Relaxed structures: P63/mmc Ti3Al(0001) on Cmcm CrB(021)

2 cells of Ti3Al(0001) on 4 of CrB(021), with [11-20] along [100]; the film is strained by +1.2% and −2.3% in the plane and +0.4% along its normal. The learned potential PET-MAD placed the film on the substrate, for up to three pairs of terminations. DFT then relaxed up to 6 Å on each side of the interface, with the rest of the substrate held and the rest of the film rigid, and the same atoms of each slab alone.

The interface (10 Al, 40 B, 40 Cr and 30 Ti atoms), relaxed in r2SCAN+rVV10:
120
Lattice="-5.8094 0 0 0 -9.7106 0 0 0 34.56" pbc="T T F"
Cr -4.359 -7.422 6.743
Cr -1.454 -7.422 6.743
Cr -2.906 -2.567 6.743
Cr -0.002 -2.567 6.743
Cr -5.808 -9.363 6.959
Cr -2.904 -9.363 6.959
Cr -4.356 -4.508 6.959
Cr -1.451 -4.508 6.959
B -2.905 -5.962 7.431
B 0 -5.962 7.431
B -4.357 -1.107 7.431
B -1.452 -1.107 7.431
B -2.906 -7.577 8.179
B -0.001 -7.577 8.179
B -4.358 -2.722 8.179
B -1.453 -2.722 8.179
Cr -4.357 -9.011 8.921
Cr -1.452 -9.011 8.921
Cr -2.904 -4.156 8.921
Cr 0 -4.156 8.921
Cr -4.357 -6.299 9.129
Cr -1.452 -6.299 9.129
Cr -2.905 -1.444 9.129
Cr 0 -1.444 9.129
B -2.905 -7.651 9.935
B -0.001 -7.651 9.935
B -4.358 -2.796 9.935
B -1.453 -2.796 9.935
B -2.905 -9.351 10.48
B 0 -9.351 10.48
B -4.357 -4.495 10.48
B -1.453 -4.495 10.48
Cr -2.905 -5.862 11.263
Cr 0 -5.862 11.263
Cr -4.357 -1.007 11.263
Cr -1.452 -1.007 11.263
Cr -4.357 -8.032 11.455
Cr -1.452 -8.032 11.455
Cr -2.905 -3.176 11.455
Cr 0 -3.176 11.455
B -2.905 -9.399 12.243
B 0 -9.399 12.243
B -4.357 -4.544 12.243
B -1.452 -4.544 12.243
B -4.356 -6.225 12.803
B -1.45 -6.227 12.804
B -2.908 -1.372 12.804
B -0.001 -1.369 12.803
Cr -5.805 -7.598 13.597
Cr -2.902 -7.594 13.593
Cr -4.361 -2.743 13.597
Cr -1.455 -2.738 13.593
Cr -2.9 -4.906 13.767
Cr -0.001 -4.907 13.771
Cr -4.357 -0.051 13.771
Cr -1.457 -0.051 13.767
B -4.35 -6.266 14.578
B -1.449 -6.269 14.581
B -2.908 -1.414 14.581
B -0.007 -1.411 14.578
B -4.348 -7.932 15.133
B -1.449 -7.932 15.133
B -2.909 -3.077 15.133
B -0.009 -3.077 15.133
Cr -5.809 -9.297 15.875
Cr -2.901 -9.294 15.886
Cr -4.358 -4.442 15.875
Cr -1.456 -4.439 15.886
Cr -5.806 -6.62 16.105
Cr -2.883 -6.62 16.107
Cr -4.361 -1.764 16.105
Cr -1.474 -1.764 16.107
B -4.343 -8.026 16.894
B -1.423 -8.012 16.91
B -2.934 -3.156 16.91
B -0.015 -3.17 16.894
B -4.379 -9.69 17.353
B -1.458 -9.694 17.351
B -5.788 -4.835 17.354
B -2.9 -4.839 17.351
Al -4.282 -6.195 18.369
Ti -1.379 -6.144 18.402
Ti -2.979 -1.289 18.402
Al -0.075 -1.34 18.37
Ti -5.748 -8.418 18.595
Ti -2.851 -8.401 18.585
Ti -4.418 -3.562 18.594
Ti -1.506 -3.546 18.585
Ti -3.79 -7.484 20.937
Al -0.878 -7.51 20.924
Ti -5.294 -5.112 20.86
Ti -2.407 -5.141 20.867
Al -3.481 -2.655 20.924
Ti -0.569 -2.629 20.938
Ti -4.874 -0.256 20.861
Ti -1.951 -0.286 20.867
Ti -5.119 -8.28 23.202
Ti -2.145 -8.283 23.201
Al -3.632 -5.889 23.201
Ti -0.727 -5.888 23.201
Ti -5.05 -3.427 23.201
Ti -2.214 -3.425 23.202
Ti -3.632 -1.032 23.201
Al -0.727 -1.034 23.201
Al -0.727 -7.513 25.491
Ti -5.048 -5.121 25.542
Ti -2.216 -5.121 25.544
Al -3.631 -2.658 25.491
Ti -5.12 -0.266 25.544
Ti -2.143 -0.266 25.542
Ti -3.63 -7.539 25.551
Ti -0.725 -2.683 25.551
Ti -5.183 -8.255 27.784
Ti -2.091 -8.259 27.778
Ti -0.731 -5.949 27.776
Ti -4.996 -3.404 27.778
Ti -2.278 -3.399 27.784
Ti -3.636 -1.094 27.776
Al -3.636 -5.888 27.881
Al -0.731 -1.033 27.881

The strained slab of P63/mmc Ti3Al(0001) alone (10 Al and 30 Ti atoms), relaxed in r2SCAN+rVV10:
40
Lattice="-5.8094 0 0 0 -9.7106 0 0 0 22.4" pbc="T T F"
Al -3.635 -5.911 6.534
Al -0.731 -1.055 6.534
Ti -5.158 -8.294 6.611
Ti -2.114 -8.295 6.612
Ti -5.018 -3.439 6.612
Ti -2.253 -3.439 6.611
Ti -0.73 -5.899 6.659
Ti -3.635 -1.044 6.659
Ti -3.635 -7.577 8.845
Ti -0.73 -2.722 8.845
Al -0.731 -7.541 8.899
Ti -5.041 -5.153 8.857
Ti -2.229 -5.153 8.857
Al -3.635 -2.686 8.899
Ti -5.133 -0.297 8.857
Ti -2.136 -0.298 8.857
Ti -5.122 -8.303 11.2
Ti -2.148 -8.305 11.199
Al -3.635 -5.912 11.199
Ti -0.731 -5.91 11.199
Ti -5.053 -3.45 11.199
Ti -2.218 -3.447 11.2
Ti -3.635 -1.055 11.199
Al -0.73 -1.057 11.199
Ti -3.633 -7.561 13.549
Al -0.73 -7.536 13.489
Ti -5.051 -5.144 13.54
Ti -2.219 -5.144 13.542
Al -3.635 -2.681 13.489
Ti -0.729 -2.706 13.549
Ti -5.123 -0.289 13.542
Ti -2.146 -0.288 13.54
Ti -5.186 -8.277 15.782
Ti -2.094 -8.281 15.776
Ti -0.735 -5.972 15.774
Ti -4.999 -3.426 15.776
Ti -2.281 -3.422 15.782
Ti -3.639 -1.117 15.774
Al -3.639 -5.911 15.88
Al -0.734 -1.055 15.88

The interface (10 Al, 40 B, 40 Cr and 30 Ti atoms), relaxed in r2SCAN+rVV10:
120
Lattice="-5.8094 0 0 0 -9.7106 0 0 0 35.84" pbc="T T F"
B -2.905 -7.564 7.035
B -0.001 -7.564 7.035
B -4.357 -2.709 7.035
B -1.453 -2.709 7.035
Cr -4.357 -8.967 7.749
Cr -1.452 -8.967 7.749
Cr -2.905 -4.111 7.749
Cr 0 -4.111 7.749
Cr -4.357 -6.316 7.931
Cr -1.452 -6.316 7.931
Cr -2.904 -1.46 7.931
Cr 0 -1.46 7.931
B -2.905 -7.647 8.74
B 0 -7.647 8.74
B -4.357 -2.792 8.74
B -1.452 -2.792 8.74
B -2.905 -9.339 9.246
B -0.001 -9.339 9.246
B -4.358 -4.484 9.246
B -1.453 -4.484 9.246
Cr -2.905 -5.857 10.03
Cr 0 -5.857 10.03
Cr -4.357 -1.001 10.03
Cr -1.452 -1.001 10.03
Cr -4.357 -8.04 10.251
Cr -1.452 -8.04 10.251
Cr -2.905 -3.185 10.251
Cr 0 -3.185 10.251
B -2.906 -9.403 11.019
B -0.001 -9.403 11.019
B -4.358 -4.548 11.019
B -1.453 -4.548 11.019
B -4.358 -6.228 11.568
B -1.453 -6.228 11.568
B -2.906 -1.373 11.568
B -0.001 -1.373 11.568
Cr -2.905 -7.592 12.357
Cr 0 -7.592 12.357
Cr -4.357 -2.737 12.357
Cr -1.452 -2.737 12.357
Cr -2.905 -4.907 12.548
Cr 0 -4.907 12.548
Cr -4.357 -0.052 12.548
Cr -1.452 -0.052 12.548
B -2.904 -1.411 13.319
B -0.001 -1.411 13.319
B -4.357 -6.277 13.357
B -1.452 -6.277 13.357
B -4.357 -7.936 13.931
B -1.452 -7.933 13.934
B -5.809 -3.109 13.857
B -2.905 -3.109 13.857
Cr -2.903 -9.294 14.671
Cr -0.002 -9.294 14.671
Cr -4.357 -4.464 14.652
Cr -1.452 -4.463 14.656
Cr -4.357 -1.765 14.816
Cr -1.452 -1.776 14.821
Cr -2.903 -6.629 14.935
Cr -0.002 -6.629 14.935
B -2.904 -3.18 15.59
B -0.001 -3.18 15.59
B -4.357 -7.982 15.742
B -1.452 -7.984 15.755
B -4.357 -9.678 16.209
B -1.452 -9.672 16.213
B -2.899 -4.831 16.246
B -0.006 -4.831 16.246
Cr -2.902 -1.355 16.79
Cr -0.003 -1.355 16.79
Cr -4.357 -3.415 17.095
Cr -1.452 -3.388 17.091
Cr -4.357 -6.152 17.163
Cr -1.453 -6.168 17.173
Cr -2.905 -8.437 17.29
Cr 0 -8.438 17.29
B -4.357 -0.291 17.898
B -1.453 -0.277 17.911
B -2.905 -4.782 17.972
B 0 -4.782 17.972
Ti -2.896 -1.447 19.281
Ti -0.01 -1.447 19.281
Ti -5.738 -6.381 19.546
Ti -2.977 -6.381 19.546
Ti -4.357 -4.029 19.533
Al -4.357 -8.731 19.586
Ti -1.453 -8.598 19.604
Al -1.453 -4.052 19.555
Ti -1.453 -5.658 21.828
Ti -2.851 -3.218 21.832
Ti -0.055 -3.217 21.833
Ti -4.358 -0.819 21.821
Al -1.453 -0.764 21.784
Ti -5.748 -8.091 21.867
Ti -2.967 -8.091 21.868
Al -4.358 -5.614 21.878
Al -4.358 -8.86 24.139
Ti -1.453 -8.859 24.139
Ti -5.776 -6.398 24.139
Ti -2.94 -6.396 24.14
Ti -4.358 -4.003 24.139
Al -1.453 -4.005 24.139
Ti -2.871 -1.543 24.139
Ti -0.036 -1.54 24.14
Al -4.357 -5.629 26.429
Al -1.453 -0.774 26.429
Ti -5.774 -8.092 26.48
Ti -2.942 -8.092 26.482
Ti -1.451 -5.654 26.489
Ti -2.869 -3.237 26.48
Ti -0.037 -3.237 26.482
Ti -4.356 -0.799 26.489
Ti -1.457 -8.92 28.714
Ti -5.722 -6.374 28.716
Ti -3.004 -6.37 28.722
Ti -4.362 -4.065 28.714
Ti -2.817 -1.519 28.716
Ti -0.099 -1.515 28.722
Al -4.362 -8.859 28.819
Al -1.457 -4.004 28.819

The interface (10 Al, 40 B, 40 Cr and 30 Ti atoms), relaxed in r2SCAN+rVV10:
120
Lattice="-5.8094 0 0 0 -9.7106 0 0 0 35.84" pbc="T T F"
B -2.905 -5.841 7.062
B -0.001 -5.841 7.062
B -4.358 -0.986 7.062
B -1.453 -0.986 7.062
B -2.906 -7.526 7.383
B -0.001 -7.526 7.383
B -4.358 -2.671 7.383
B -1.453 -2.671 7.383
Cr -4.356 -8.975 8.119
Cr -1.451 -8.975 8.119
Cr -5.808 -4.119 8.119
Cr -2.903 -4.119 8.119
Cr -4.356 -6.312 8.365
Cr -1.451 -6.312 8.365
Cr -5.808 -1.457 8.365
Cr -2.903 -1.457 8.365
B -2.905 -7.693 9.118
B 0 -7.693 9.118
B -4.357 -2.838 9.118
B -1.452 -2.838 9.118
B -2.905 -9.356 9.639
B -0.001 -9.356 9.639
B -4.357 -4.501 9.639
B -1.453 -4.501 9.639
Cr -5.808 -5.861 10.466
Cr -2.904 -5.861 10.466
Cr -4.356 -1.005 10.466
Cr -1.451 -1.005 10.466
Cr -4.356 -8.04 10.653
Cr -1.451 -8.04 10.653
Cr -5.808 -3.185 10.653
Cr -2.904 -3.185 10.653
B -2.905 -9.4 11.426
B -0.001 -9.4 11.426
B -4.358 -4.545 11.426
B -1.453 -4.545 11.426
B -4.357 -6.225 11.978
B -1.452 -6.225 11.978
B -2.905 -1.37 11.978
B 0 -1.37 11.978
Cr -2.905 -7.592 12.767
Cr 0 -7.592 12.767
Cr -4.357 -2.737 12.767
Cr -1.452 -2.737 12.767
Cr -2.907 -4.899 12.954
Cr -0.001 -4.899 12.958
Cr -4.356 -0.044 12.958
Cr -1.45 -0.043 12.954
B -4.356 -6.273 13.745
B -1.453 -6.275 13.745
B -2.905 -1.419 13.745
B -0.002 -1.418 13.745
B -4.354 -7.968 14.299
B -1.451 -7.972 14.299
B -2.907 -3.117 14.3
B -0.003 -3.113 14.299
Cr -5.809 -9.319 15.098
Cr -2.906 -9.328 15.102
Cr -4.358 -4.464 15.098
Cr -1.451 -4.473 15.102
Cr -5.807 -6.622 15.284
Cr -2.903 -6.624 15.292
Cr -4.359 -1.766 15.284
Cr -1.454 -1.768 15.292
B -4.339 -8.034 16.062
B -1.444 -8.035 16.061
B -2.914 -3.18 16.061
B -0.018 -3.178 16.062
B -4.348 -9.658 16.74
B -0.009 -4.803 16.74
B -1.451 -9.665 16.756
B -2.907 -4.81 16.756
Cr -4.336 -6.189 17.264
Cr -1.429 -6.205 17.279
Cr -2.928 -1.349 17.279
Cr -0.022 -1.334 17.264
Cr -5.775 -8.258 17.54
Cr -4.392 -3.403 17.54
Cr -2.869 -8.273 17.583
Cr -1.488 -3.417 17.583
Ti -5.555 -5.238 19.156
Ti -2.637 -5.157 19.224
Ti -4.612 -0.382 19.155
Ti -1.721 -0.303 19.223
Al -1.112 -7.475 19.619
Al -3.247 -2.619 19.62
Ti -3.98 -7.56 19.65
Ti -0.378 -2.705 19.651
Ti -5.294 -8.295 21.838
Al -3.684 -5.883 21.81
Ti -0.77 -5.859 21.833
Ti -4.876 -3.439 21.838
Ti -3.591 -1.003 21.833
Al -0.677 -1.028 21.81
Ti -2.285 -8.305 21.896
Ti -2.074 -3.45 21.897
Ti -3.633 -7.509 24.128
Al -0.728 -7.507 24.128
Ti -5.051 -5.114 24.128
Ti -2.215 -5.117 24.128
Al -3.633 -2.652 24.128
Ti -0.728 -2.654 24.128
Ti -5.12 -0.261 24.128
Ti -2.146 -0.259 24.128
Al -3.632 -5.883 26.418
Al -0.728 -1.028 26.418
Ti -5.121 -8.275 26.47
Ti -2.144 -8.276 26.468
Ti -0.726 -5.858 26.478
Ti -5.048 -3.42 26.468
Ti -2.217 -3.42 26.47
Ti -3.631 -1.003 26.478
Ti -3.637 -7.447 28.702
Ti -4.997 -5.138 28.705
Ti -2.279 -5.142 28.711
Ti -0.732 -2.592 28.702
Ti -5.184 -0.287 28.711
Ti -2.092 -0.283 28.705
Al -0.732 -7.509 28.808
Al -3.637 -2.653 28.808
